Relaxed structures from a DFT study of the gas-phase ligand exchange Ir(acac)(CO)2 + Al(CH3)3 → Ir(CH3)(CO)2 + Al(acac)(CH3)2; acac: acetylacetonate

They can include metastable forms and fragments. Learned potentials proposed many of the starting structures.

The reactants' complex (1 Al, 10 C, 16 H, 1 Ir and 4 O atoms, singlet), relaxed in ωB97X-D3(BJ):
32
pbc="F F F"
Ir -1.162 1.751 -0.578
C -0.577 -2.503 -0.234
H -0.851 -2.566 -1.298
H 0.503 -2.693 -0.163
H -1.121 -3.264 0.339
C -0.879 -1.122 0.259
O -0.314 -0.147 -0.424
C -1.678 -0.917 1.363
H -2.042 -1.8 1.888
C -1.963 0.354 1.94
C -2.502 0.418 3.343
H -1.653 0.588 4.026
H -3.192 1.267 3.442
H -2.996 -0.518 3.636
O -1.782 1.464 1.368
C -0.661 1.957 -2.348
O -0.381 2.077 -3.449
C -1.966 3.406 -0.637
O -2.475 4.43 -0.656
Al 1.677 -0.183 -0.858
C 1.663 -1.041 -2.635
H 1.428 -2.119 -2.607
H 0.946 -0.568 -3.329
H 2.657 -0.949 -3.11
C 2.387 -1.2 0.693
H 1.747 -1.131 1.592
H 3.36 -0.764 0.982
H 2.572 -2.273 0.508
C 2.198 1.721 -0.785
H 3.3 1.743 -0.684
H 1.958 2.324 -1.676
H 1.8 2.258 0.094
